Relaxed structures from a DFT study of interstitial O near the interface of HfO2/SiO2 on Si(001)

They can include metastable forms and reference structures, such as a clean host or a free molecule. Learned potentials proposed many of the starting structures, and made any amorphous part.

A periodic cell (H4Hf33O131Si122), relaxed in r2SCAN:
290
Lattice="10.8885 0 0 0 10.8885 0 1.0762 -0.3654 37.9438" pbc="T T T"
O 2.833 2.77 0.124
O 8.293 8.151 0.169
Si 9.446 9.298 0.233
Si 4.021 3.887 0.262
Si 1.578 1.764 0.402
Si 1.99 7.076 0.357
Si 4.081 9.419 0.376
Si 7.499 1.827 0.546
Si 7.185 7.001 0.468
Si 9.168 3.61 0.57
Si 0.226 8.179 1.51
Si 2.812 0.083 1.58
Si 5.661 2.815 1.623
Si 8.474 0.054 1.689
Si 3.021 5.499 1.699
Si 5.613 8.232 1.703
Si 0.084 2.803 1.826
Si 8.296 5.417 1.762
Si 4.251 1.416 2.938
Si 1.541 4.199 3.038
Si 9.767 6.83 2.959
Si 1.509 9.569 2.963
Si 7.01 9.612 3.008
Si 6.91 4.144 3.125
Si 4.328 6.849 3.101
Si 9.765 1.336 3.168
Si 5.603 0.07 4.345
Si 2.907 2.777 4.336
Si 8.382 8.203 4.32
Si 8.327 2.749 4.409
Si 0.193 5.532 4.406
Si 2.89 8.234 4.353
Si 0.238 -0.012 4.46
Si 5.633 5.512 4.501
Si 6.948 1.41 5.742
Si 9.709 4.138 5.741
Si 1.542 6.892 5.745
Si 9.704 9.536 5.747
Si 4.256 9.594 5.729
Si 1.584 1.417 5.751
Si 4.228 4.125 5.755
Si 7.045 6.885 5.768
Si 8.324 0.032 7.057
Si 2.922 0.07 7.131
Si 5.606 2.781 7.101
Si 11.078 2.772 7.09
Si 2.889 5.517 7.085
Si 8.373 5.499 7.134
Si 5.644 8.247 7.089
Si 11.061 8.206 7.12
Si 9.672 1.397 8.407
Si 1.542 4.162 8.442
Si 4.279 6.863 8.426
Si 4.283 1.438 8.495
Si 6.962 4.14 8.461
Si 9.721 6.862 8.51
Si 1.522 9.582 8.458
Si 6.991 9.606 8.472
Si 10.988 0.029 9.783
Si 5.66 0.091 9.847
Si 8.307 2.733 9.782
Si 2.926 2.847 9.81
Si 5.615 5.517 9.823
Si 11.095 5.492 9.839
Si 2.934 8.232 9.775
Si 8.326 8.232 9.84
Si 1.499 1.434 11.005
Si 9.667 4.097 11.093
Si 4.297 9.59 11.142
Si 4.288 4.19 11.246
Si 1.619 6.865 11.154
Si 6.953 6.881 11.199
Si 9.638 9.594 11.241
Si 6.988 1.435 11.273
Si 2.88 0.132 12.325
Si 11.024 2.712 12.386
Si 8.327 5.455 12.456
Si 11.121 8.22 12.45
Si 5.654 2.848 12.644
Si 2.973 5.598 12.627
Si 5.612 8.255 12.596
Si 8.255 0.022 12.702
Si 1.476 4.125 13.666
Si 9.819 6.749 13.708
Si 1.586 9.663 13.697
Si 4.112 1.486 13.789
Si 9.73 1.407 13.882
Si 7.016 4.248 14.035
Si 4.278 7.01 14.102
Si 6.65 9.765 14.115
O 8.89 7.707 14.659
Si 2.524 2.606 15.016
Si 10.917 5.229 15.05
Si 0.477 0.259 15.12
Si 8.704 3.037 15.181
Si 3.155 8.855 15.212
Si 4.779 10.661 15.173
Si 6.034 6.004 15.37
O 1.499 1.457 15.578
O 7.12 9.138 15.592
O 9.807 4.161 15.685
Si 7.763 7.665 15.821
H 0.785 5.894 16.134
O 3.079 3.343 16.358
H 5.2 0.198 16.537
O 8.202 2.214 16.503
O 11.077 10.337 16.52
O 2.315 8.684 16.651
O 5.333 5.557 16.795
O 8.474 7.615 17.277
Si 1.106 9.402 17.495
Si 2.68 3.345 17.926
O 6.588 3.585 17.943
Si 7.932 2.686 18.028
O 1.162 3.931 18.113
Si 5.423 4.684 18.142
O 10.16 5.83 18.118
O 10.971 8.311 18.119
Si 9.683 7.355 18.322
O 2.752 1.846 18.519
O 9.326 3.377 18.535
O 3.931 4.181 18.569
Si 10.603 4.394 18.723
O 1.803 10.263 18.683
O 7.492 1.458 18.962
O 5.986 5.582 19.366
Si 2.07 0.759 19.496
O 9.02 7.594 19.798
O 0.62 1.381 19.919
O 6.766 10.015 20.013
Si 7.602 0.513 20.261
O 10.806 4.619 20.301
O 9.207 0.26 20.442
O 2.954 0.541 20.83
Si 6.429 5.159 20.865
Si 10.455 1.043 21.076
O 7.879 4.506 21.113
Hf 6.054 8.756 21.338
Si 9.227 7.941 21.359
O 5.319 4.121 21.472
O 6.433 6.622 21.586
O 7.131 1.176 21.651
O 3.281 5.724 21.683
O 10.371 8.949 21.66
Hf 9.75 4.43 21.887
O 4.197 8.187 21.897
O 10.053 2.386 21.965
O 2.873 3.108 22.151
Si 3.911 4.328 22.207
O 9.386 6.546 22.225
O 1.589 7.685 22.15
O 7.882 8.528 22.159
O 11.143 0.274 22.33
Si 3.048 7.157 22.384
O 5.445 10.23 22.583
Hf 3.156 1.012 22.749
O 11.32 4.788 23.189
Hf 0.745 9.218 23.15
O 2.64 9.935 23.283
Hf 7.593 6.599 23.419
Hf 6.609 0.816 23.536
O 4.913 1.9 23.57
O 1.636 1.792 23.762
O 3.858 4.548 23.868
O 6.484 4.957 23.854
Hf 10.471 1.51 23.981
O 8.438 1.935 24.041
O 8.879 4.82 24.019
O 3.367 7.171 24.06
O 5.893 7.575 24.101
Hf 4.469 9.168 24.149
Hf 1.868 3.801 24.211
O 11.499 7.804 24.673
O 10.669 10.566 24.74
Hf 10.448 6.017 24.758
O 8.756 7.437 24.843
O 6.245 10.119 24.901
Hf 7.519 3.562 25.048
Hf 5.047 5.876 25.015
O 3.738 0.294 25.087
O 11.024 3.032 25.281
O 6.586 1.639 25.55
O 1.394 5.452 25.499
Hf 4.547 2.157 25.714
O 2.734 2.986 25.935
O 5.596 3.97 25.967
Hf 2.175 7.289 26.034
O 3.73 8.742 26.047
O 6.719 6.236 26.343
O 3.772 5.992 26.533
O 8.618 9.749 26.543
O 9.817 5.973 26.639
Hf 8.311 7.564 26.823
Hf 10.538 10.393 26.805
Hf 6.838 10.623 26.767
O 1.469 0.746 26.865
O 8.008 3.728 26.935
O 1.295 9.092 26.886
Hf 3.035 10.447 26.922
O 9.934 1.423 27.047
Hf 0.954 2.685 27.186
O 4.697 0.883 27.37
O 6.502 8.799 27.569
Hf 6.522 4.891 27.919
O 9.984 7.927 28.045
O 1.963 6.883 28.092
O 7.272 1.11 28.204
O 10.401 3.882 28.221
O 2.246 3.772 28.344
Hf 8.889 2.464 28.396
O 4.908 3.669 28.5
Hf 3.397 5.446 28.521
O 8.038 6.146 28.572
Hf 9.972 5.825 28.769
O 5.237 6.377 28.866
O 2.784 9.696 28.884
O 10.632 10.313 28.886
Hf 0.849 8.488 28.992
Hf 5.6 1.86 29.214
O 0.93 1.842 29.359
O 7.308 3.441 29.418
Hf 5.765 8.319 29.4
O 5.413 10.474 29.676
O 3.73 1.491 29.911
O 11.084 6.912 30.128
Hf 2.357 2.95 30.22
O 9.286 1.858 30.292
O 2.903 5.097 30.402
O 7.385 8.197 30.37
Hf 3.608 10.35 30.537
Hf 10.903 0.467 30.6
O 9.54 4.649 30.743
O 4.405 8.458 30.903
O 0.926 9.343 30.898
O 5.851 2.482 31.247
Hf 7.929 3.226 31.406
O 1.944 0.842 31.615
O 1.05 3.668 31.669
Si 7.711 8.385 31.941
Si 10.574 4.489 31.965
O 3.497 3.361 32.084
O 7.064 4.912 32.069
Hf 11.163 7.847 32.144
O 9.17 7.818 32.203
O 9.88 0.071 32.29
O 2.391 7.195 32.267
O 7.462 9.931 32.324
Si 4.829 2.58 32.518
Hf 2.511 5.168 32.474
O 7.804 1.687 32.636
O 11.232 5.796 32.635
O 3.205 9.822 32.711
O 6.495 7.571 32.751
Si 8.405 0.227 32.931
O 4.258 1.098 32.895
Si 2.742 0.46 33.004
O 4.716 5.926 32.95
Hf 4.052 7.937 32.964
O 9.74 3.583 33.063
Si 6.366 5.919 33.087
O 5.44 3.307 33.844
O 11.192 8.718 33.923
O 1.914 0.769 34.319
O 2.424 5.193 34.436
O 7.178 5.821 34.499
O 8.249 0.056 34.555
Si 9.964 3.435 34.724
O 3.405 7.612 34.821
O 11.491 2.88 35.054
O 9.246 7.466 35.227
O 3.472 2.539 35.318
O 8.767 2.51 35.253
O 9.625 4.912 35.276
Si 1.94 1.959 35.433
Si 5.098 2.798 35.371
Si 2.425 6.454 35.444
Si 10.741 8.143 35.352
O 6.179 1.567 35.526
Si 8.474 6.06 35.461
Si 7.792 1.239 35.556
O 11.808 6.988 35.733
O 5.423 3.821 36.6
O 10.787 9.242 36.58
O 1.84 1.282 36.901
O 2.85 5.892 36.91
O 7.846 6.009 36.959
O 8.138 0.786 37.057
H 5.801 9.624 37.106
H 10.736 3.664 37.187
O 4.073 7.917 37.85

A periodic cell (H4Hf33O131Si122), relaxed in r2SCAN:
290
Lattice="10.8885 0 0 0 10.8885 0 1.0762 -0.3654 37.9438" pbc="T T T"
O 2.872 2.733 0.127
O 8.337 8.115 0.182
Si 9.479 9.273 0.246
Si 4.051 3.86 0.27
Si 1.61 1.737 0.404
Si 2.025 7.05 0.358
Si 4.125 9.386 0.394
Si 7.531 1.802 0.55
Si 7.219 6.975 0.482
Si 9.204 3.582 0.582
Si 0.266 8.153 1.518
Si 2.849 0.052 1.589
Si 5.696 2.786 1.631
Si 8.505 0.025 1.697
Si 3.051 5.468 1.704
Si 5.653 8.201 1.726
Si 0.121 2.77 1.838
Si 8.332 5.387 1.775
Si 4.295 1.379 2.95
Si 9.814 6.796 2.97
Si 1.554 9.532 2.975
Si 7.057 9.577 3.028
Si 6.952 4.105 3.137
Si 1.585 4.161 3.052
Si 4.366 6.806 3.111
Si 9.806 1.298 3.176
Si 8.436 8.168 4.339
Si 5.652 0.033 4.363
Si 2.955 2.739 4.351
Si 8.371 2.708 4.422
Si 0.239 5.493 4.419
Si 2.935 8.192 4.366
Si 5.673 5.469 4.513
Si 0.282 10.837 4.47
Si 4.31 9.545 5.742
Si 1.635 1.37 5.761
Si 7.002 1.367 5.765
Si 4.278 4.081 5.777
Si 9.76 4.092 5.753
Si 1.592 6.847 5.762
Si 7.098 6.836 5.773
Si 9.759 9.499 5.772
Si 2.975 0.021 7.14
Si 8.385 -0.002 7.091
Si 0.242 2.723 7.101
Si 5.659 2.734 7.124
Si 8.421 5.448 7.144
Si 2.94 5.472 7.109
Si 0.227 8.16 7.142
Si 5.706 8.194 7.097
Si 9.742 1.361 8.449
Si 4.352 6.808 8.443
Si 4.338 1.379 8.51
Si 1.592 4.105 8.458
Si 7.026 4.084 8.486
Si 9.767 6.809 8.52
Si 1.592 9.528 8.477
Si 7.051 9.549 8.484
Si 11.068 -0.025 9.81
Si 8.374 2.699 9.834
Si 2.977 2.784 9.822
Si 11.132 5.433 9.844
Si 3.023 8.187 9.79
Si 5.72 0.025 9.856
Si 5.679 5.455 9.85
Si 8.383 8.178 9.862
Si 1.574 1.376 11.049
Si 1.691 6.795 11.111
Si 9.709 4.089 11.166
Si 7.001 6.837 11.228
Si 4.373 9.544 11.188
Si 7.059 1.345 11.283
Si 4.354 4.101 11.257
Si 9.721 9.528 11.255
Si 2.975 0.091 12.392
Si 11.067 2.649 12.403
Si 11.237 8.153 12.423
Si 5.71 2.727 12.647
Si 3.004 5.512 12.588
Si 8.366 5.468 12.553
Si 8.333 -0.06 12.723
Si 5.676 8.197 12.652
Si 1.573 4.006 13.664
Si 1.665 9.599 13.717
Si 9.965 6.734 13.752
Si 4.275 1.339 13.917
Si 9.784 1.34 13.911
Si 7.035 4.134 14.015
Si 4.25 6.93 14.065
Si 6.903 9.551 14.211
O 9.385 7.838 14.832
Si 11.011 5.126 15.039
Si 0.542 0.186 15.13
Si 2.624 2.514 15.058
Si 8.739 2.982 15.186
Si 3.228 8.777 15.243
Si 5.869 5.776 15.306
Si 5.006 10.451 15.266
O 1.579 1.369 15.586
O 9.868 4.089 15.667
O 7.119 6.745 15.722
Si 8.051 8.07 15.708
H 0.859 5.801 16.13
O 3.006 3.362 16.394
O 8.172 2.216 16.516
O 11.139 10.277 16.535
H 5.304 -0.001 16.661
O 5.139 5.43 16.724
O 2.397 8.649 16.689
O 8.597 8.224 17.245
Si 1.199 9.393 17.527
Si 2.545 3.434 17.945
O 6.435 3.534 17.91
Si 7.844 2.738 18.014
O 9.958 5.991 17.985
O 1.028 4.053 18.079
Si 5.298 4.663 18.129
O 11.096 8.325 18.233
Si 9.667 7.566 18.285
O 9.187 3.533 18.495
O 2.626 1.948 18.554
O 3.795 4.253 18.618
Si 10.453 4.572 18.638
O 1.903 10.302 18.67
O 7.474 1.51 18.974
O 5.94 5.581 19.303
Si 2.027 0.8 19.505
O 8.972 7.72 19.76
O 11.418 1.324 19.885
O 6.672 10.084 20.007
O 10.675 4.816 20.214
Si 7.527 0.567 20.273
O 9.117 0.273 20.492
O 2.904 0.615 20.847
Si 6.375 5.206 20.822
Si 10.385 1.065 21.074
O 7.82 4.556 21.104
Si 9.175 8.012 21.332
Hf 5.992 8.811 21.331
O 5.264 4.179 21.444
O 6.377 6.677 21.529
O 7.045 1.248 21.648
O 3.228 5.78 21.672
O 10.326 9.001 21.667
Hf 9.708 4.494 21.84
O 10.023 2.45 21.916
O 4.139 8.244 21.891
O 7.825 8.586 22.138
O 2.829 3.164 22.158
Si 3.865 4.387 22.194
O 9.326 6.604 22.179
O 1.534 7.733 22.157
O 11.077 0.324 22.341
Si 2.994 7.209 22.38
O 5.382 10.29 22.584
Hf 3.126 1.06 22.763
O 11.278 4.83 23.157
Hf 0.695 9.269 23.157
O 2.59 9.985 23.288
Hf 7.55 6.642 23.378
Hf 6.561 0.864 23.537
O 4.875 1.962 23.584
O 1.594 1.837 23.755
O 6.444 5.007 23.836
O 3.819 4.613 23.854
Hf 10.429 1.565 23.97
O 8.398 1.983 24.017
O 8.84 4.867 23.982
O 3.322 7.225 24.056
O 5.851 7.62 24.07
Hf 4.424 9.215 24.145
Hf 1.832 3.849 24.189
Hf 10.407 6.056 24.737
O 11.448 7.851 24.675
O 10.632 10.624 24.742
O 8.708 7.467 24.817
O 6.211 10.157 24.896
Hf 7.485 3.611 25.026
Hf 5.014 5.927 25.002
O 3.708 0.337 25.084
O 10.987 3.085 25.271
O 6.558 1.682 25.546
O 1.357 5.498 25.474
Hf 4.518 2.203 25.724
O 2.702 3.031 25.916
O 5.566 4.016 25.949
Hf 2.137 7.33 26.023
O 3.699 8.78 26.045
O 6.684 6.277 26.333
O 3.735 6.03 26.52
O 8.593 9.783 26.532
O 9.781 6.01 26.62
Hf 6.81 -0.234 26.76
Hf 8.282 7.597 26.804
Hf 10.511 10.435 26.8
O 1.446 0.787 26.863
O 7.979 3.764 26.917
O 1.266 9.132 26.882
Hf 3.009 10.483 26.923
O 9.912 1.465 27.041
Hf 0.927 2.726 27.17
O 4.676 0.91 27.367
O 6.482 8.829 27.563
Hf 6.494 4.924 27.904
O 9.956 7.956 28.037
O 1.928 6.915 28.083
O 7.253 1.143 28.194
O 10.375 3.922 28.21
O 2.225 3.805 28.332
Hf 8.863 2.504 28.386
O 4.887 3.687 28.479
Hf 3.366 5.483 28.507
O 8.009 6.178 28.559
Hf 9.943 5.862 28.759
O 5.21 6.404 28.854
O 2.759 9.727 28.882
O 10.606 10.346 28.881
Hf 11.707 8.521 28.987
Hf 5.583 1.89 29.209
O 0.912 1.877 29.356
O 7.286 3.477 29.412
Hf 5.753 8.341 29.396
O 5.398 10.495 29.667
O 3.715 1.515 29.906
O 11.057 6.942 30.122
Hf 2.345 2.979 30.209
O 9.264 1.888 30.28
O 2.892 5.123 30.392
O 7.369 8.212 30.373
Hf 3.596 10.373 30.532
Hf 10.887 0.499 30.593
O 9.525 4.671 30.746
O 4.395 8.48 30.898
O 0.903 9.369 30.893
O 5.84 2.506 31.243
Hf 7.915 3.25 31.401
O 1.931 0.863 31.612
O 1.043 3.694 31.661
Si 7.698 8.411 31.942
Si 10.564 4.51 31.963
O 3.491 3.387 32.077
O 7.059 4.935 32.077
Hf 11.152 7.872 32.142
O 9.159 7.849 32.207
O 9.868 0.1 32.282
O 2.383 7.217 32.263
O 7.449 9.959 32.314
Si 4.819 2.601 32.516
Hf 2.501 5.19 32.467
O 7.795 1.713 32.635
O 11.222 5.819 32.63
O 3.195 9.841 32.705
O 6.489 7.596 32.761
Si 8.395 0.252 32.925
O 4.246 1.118 32.886
Si 2.732 0.479 32.999
O 4.713 5.948 32.951
Hf 4.044 7.957 32.962
O 9.746 3.596 33.067
Si 6.363 5.943 33.096
O 5.435 3.316 33.846
O 11.19 8.725 33.93
O 1.913 0.782 34.321
O 2.423 5.202 34.428
O 8.251 0.069 34.547
O 7.177 5.84 34.507
Si 9.971 3.443 34.727
O 3.401 7.623 34.82
O 11.497 2.887 35.066
O 9.249 7.473 35.239
O 3.478 2.546 35.326
O 8.776 2.516 35.259
O 9.63 4.919 35.28
Si 1.947 1.964 35.441
Si 5.106 2.801 35.374
Si 2.429 6.458 35.443
Si 10.746 8.144 35.36
O 6.188 1.572 35.527
Si 8.477 6.065 35.469
Si 7.802 1.245 35.559
O 11.811 6.986 35.736
O 5.439 3.815 36.609
O 10.803 9.235 36.594
O 1.86 1.275 36.907
O 2.865 5.888 36.903
O 7.86 6 36.971
O 8.156 0.78 37.056
H 5.853 9.59 37.127
H 10.771 3.644 37.201
O 4.123 7.882 37.86

A periodic cell (H4Hf33O131Si122), relaxed in HSE06:
290
Lattice="10.8885 0 0 0 10.8885 0 1.0762 -0.3654 37.9438" pbc="T T T"
O 2.835 2.748 0.156
O 8.295 8.14 0.204
Si 4.018 3.866 0.284
Si 9.447 9.283 0.254
Si 1.58 1.745 0.421
Si 1.987 7.07 0.369
Si 4.077 9.412 0.408
Si 7.184 6.993 0.488
Si 7.494 1.818 0.571
Si 9.156 3.595 0.608
Si 0.222 8.165 1.532
Si 2.807 0.072 1.612
Si 5.654 2.799 1.649
Si 8.469 0.038 1.701
Si 3.013 5.483 1.706
Si 5.609 8.217 1.723
Si 0.081 2.784 1.842
Si 8.287 5.407 1.79
Si 4.247 1.403 2.965
Si 1.536 4.185 3.049
Si 9.761 6.819 2.981
Si 1.502 9.554 2.985
Si 7.007 9.6 3.02
Si 6.9 4.13 3.145
Si 4.32 6.83 3.111
Si 9.759 1.317 3.179
Si 8.374 8.197 4.337
Si 5.603 0.052 4.359
Si 8.322 2.732 4.417
Si 2.9 2.767 4.352
Si 0.189 5.515 4.417
Si 2.886 8.214 4.364
Si 0.229 -0.028 4.475
Si 5.618 5.495 4.516
Si 9.703 4.122 5.746
Si 4.253 9.574 5.734
Si 1.574 1.405 5.759
Si 6.947 1.392 5.752
Si 4.217 4.112 5.774
Si 1.538 6.873 5.756
Si 7.028 6.878 5.772
Si 9.699 9.525 5.767
Si 8.324 0.025 7.078
Si 2.916 0.051 7.123
Si 5.602 2.761 7.103
Si 11.07 2.76 7.1
Si 2.877 5.501 7.107
Si 8.364 5.495 7.119
Si 5.626 8.224 7.105
Si 11.058 8.186 7.129
Si 9.675 1.395 8.43
Si 6.96 4.14 8.437
Si 4.272 1.415 8.485
Si 1.525 4.148 8.462
Si 4.255 6.846 8.457
Si 9.714 6.838 8.508
Si 1.529 9.564 8.454
Si 6.989 9.579 8.471
Si 11.009 0.009 9.778
Si 5.648 0.062 9.823
Si 2.916 2.819 9.804
Si 8.315 2.779 9.773
Si 5.612 5.485 9.818
Si 2.9 8.214 9.812
Si 8.33 8.206 9.838
Si 11.067 5.476 9.861
Si 1.506 1.41 11.02
Si 4.298 9.568 11.144
Si 6.97 1.464 11.18
Si 9.649 4.113 11.161
Si 4.269 4.162 11.231
Si 6.96 6.839 11.184
Si 1.54 6.866 11.196
Si 9.656 9.578 11.219
Si 2.896 0.105 12.341
Si 11.021 2.676 12.401
Si 8.303 5.479 12.545
Si 8.278 0.094 12.551
Si 5.625 2.785 12.603
Si 2.931 5.565 12.585
Si 5.629 8.207 12.562
Si 11.049 8.212 12.555
Si 1.499 4.066 13.67
Si 1.626 9.626 13.716
Si 4.179 1.383 13.833
Si 9.75 1.334 13.893
Si 9.721 6.798 13.905
Si 6.834 9.727 13.933
Si 6.985 4.132 13.997
Si 4.252 6.948 14.031
Si 2.56 2.541 15.031
Si 10.915 5.173 15.037
O 7.887 9.181 15.08
Si 4.982 10.511 15.139
Si 0.519 0.183 15.156
Si 8.7 2.971 15.16
Si 3.257 8.808 15.171
Si 5.86 5.782 15.297
O 1.5 1.421 15.575
O 9.801 4.1 15.638
Si 8.371 7.726 15.585
O 7.059 6.794 15.731
H 0.801 5.796 16.132
O 3.069 3.298 16.375
H 5.366 0.04 16.516
O 8.185 2.188 16.497
O 11.212 10.24 16.565
O 5.168 5.386 16.717
O 2.507 8.672 16.651
O 8.994 7.909 17.066
Si 1.313 9.362 17.528
Si 2.656 3.332 17.937
O 6.545 3.546 17.923
Si 7.913 2.686 18.01
O 1.137 3.905 18.1
Si 5.37 4.632 18.121
O 10.187 5.844 18.088
Si 9.914 7.416 18.291
O 11.309 8.226 18.252
O 2.756 1.852 18.549
O 9.292 3.414 18.495
O 3.888 4.165 18.606
Si 10.587 4.4 18.698
O 1.996 10.252 18.691
O 7.505 1.469 18.966
O 5.97 5.559 19.307
Si 2.123 0.746 19.523
O 9.123 7.673 19.703
O 0.631 1.282 19.907
O 6.74 10.039 19.991
Si 7.597 0.517 20.257
O 10.785 4.611 20.274
O 9.196 0.246 20.443
Si 6.41 5.17 20.819
O 2.989 0.572 20.868
Si 10.454 1.018 21.068
O 7.855 4.522 21.099
Si 9.248 7.95 21.291
Hf 6.04 8.772 21.311
O 5.304 4.147 21.452
O 6.406 6.636 21.528
O 7.133 1.175 21.649
O 3.274 5.748 21.688
O 10.373 8.945 21.684
O 10.063 2.379 21.931
Hf 9.736 4.427 21.864
O 4.192 8.212 21.893
O 9.372 6.542 22.137
O 7.884 8.515 22.073
O 2.877 3.136 22.183
Si 3.912 4.357 22.21
O 1.593 7.704 22.163
O 11.124 0.271 22.342
Si 3.05 7.181 22.386
O 5.467 10.231 22.589
Hf 3.163 1.031 22.782
O 11.3 4.784 23.178
Hf 0.747 9.231 23.162
O 2.647 9.95 23.295
Hf 7.599 6.609 23.357
Hf 6.615 0.83 23.535
O 4.922 1.914 23.577
O 1.623 1.813 23.75
O 6.491 4.985 23.848
O 3.866 4.583 23.866
Hf 10.473 1.53 23.965
O 8.438 1.966 24.027
O 8.876 4.84 23.981
O 3.378 7.199 24.059
O 5.907 7.587 24.071
Hf 4.481 9.18 24.142
Hf 1.871 3.821 24.202
Hf 10.448 6.024 24.744
O 11.493 7.817 24.68
O 10.671 10.597 24.746
O 8.75 7.426 24.806
O 6.248 10.143 24.909
Hf 7.522 3.588 25.041
Hf 5.063 5.9 25.011
O 3.739 0.323 25.088
O 11.03 3.046 25.279
O 6.597 1.662 25.541
O 1.398 5.473 25.476
Hf 4.559 2.174 25.717
O 2.74 2.998 25.917
O 5.606 3.992 25.956
Hf 2.182 7.305 26.03
O 3.732 8.764 26.039
O 6.718 6.256 26.347
O 3.777 6.013 26.527
O 8.632 9.756 26.534
O 9.812 5.986 26.623
Hf 6.854 -0.252 26.769
Hf 8.323 7.569 26.801
Hf 10.55 10.417 26.805
O 1.478 0.761 26.872
O 8.006 3.744 26.934
O 1.305 9.111 26.887
Hf 3.043 10.461 26.924
O 9.948 1.443 27.06
Hf 0.958 2.698 27.18
O 4.711 0.897 27.366
O 6.523 8.819 27.576
Hf 6.53 4.91 27.918
O 9.998 7.925 28.033
O 1.966 6.893 28.083
O 7.279 1.13 28.2
O 10.406 3.901 28.218
O 2.257 3.777 28.339
Hf 8.893 2.486 28.397
O 4.924 3.682 28.494
Hf 3.402 5.456 28.512
O 8.048 6.165 28.561
Hf 9.979 5.846 28.759
O 5.237 6.394 28.864
O 2.794 9.708 28.887
O 10.641 10.318 28.882
Hf 0.855 8.501 28.988
Hf 5.609 1.873 29.216
O 0.936 1.857 29.371
O 7.314 3.454 29.424
Hf 5.78 8.333 29.403
O 5.418 10.485 29.667
O 3.742 1.504 29.913
O 11.086 6.927 30.123
Hf 2.366 2.963 30.219
O 9.285 1.863 30.286
O 2.906 5.1 30.392
O 7.392 8.216 30.384
Hf 3.622 10.366 30.538
Hf 10.905 0.475 30.596
O 9.555 4.643 30.764
O 4.428 8.482 30.91
O 0.921 9.351 30.894
O 5.865 2.486 31.257
Hf 7.94 3.234 31.412
O 1.954 0.843 31.616
O 1.073 3.68 31.678
Si 7.728 8.4 31.95
Si 10.595 4.491 31.979
O 3.518 3.38 32.074
O 7.081 4.915 32.094
Hf 11.174 7.856 32.147
O 9.185 7.834 32.201
O 9.892 0.087 32.29
O 2.412 7.208 32.268
O 7.481 9.941 32.339
Si 4.838 2.59 32.522
Hf 2.529 5.183 32.471
O 7.828 1.698 32.642
O 11.255 5.806 32.626
O 3.221 9.836 32.711
O 6.52 7.581 32.761
Si 8.424 0.24 32.939
O 4.257 1.112 32.892
Si 2.749 0.468 33.006
O 4.741 5.948 32.957
Hf 4.07 7.95 32.969
O 9.78 3.591 33.09
Si 6.389 5.933 33.101
O 5.434 3.303 33.858
O 11.191 8.713 33.934
O 1.922 0.777 34.32
O 2.446 5.213 34.431
O 7.194 5.835 34.515
O 8.269 0.067 34.562
Si 9.988 3.436 34.748
O 3.427 7.625 34.824
O 11.51 2.88 35.092
O 9.265 7.456 35.249
O 3.485 2.522 35.34
O 8.794 2.505 35.266
O 9.632 4.906 35.302
Si 5.108 2.786 35.383
Si 2.45 6.467 35.445
Si 10.755 8.139 35.366
O 6.2 1.568 35.524
Si 1.954 1.947 35.452
Si 8.486 6.058 35.482
Si 7.811 1.244 35.566
O 11.833 6.996 35.736
O 5.426 3.793 36.625
O 10.793 9.223 36.604
O 1.859 1.258 36.913
O 2.866 5.905 36.911
O 7.854 6.008 36.976
O 8.142 0.799 37.071
H 5.793 9.622 37.14
H 10.711 3.646 37.219
O 4.064 7.92 37.887
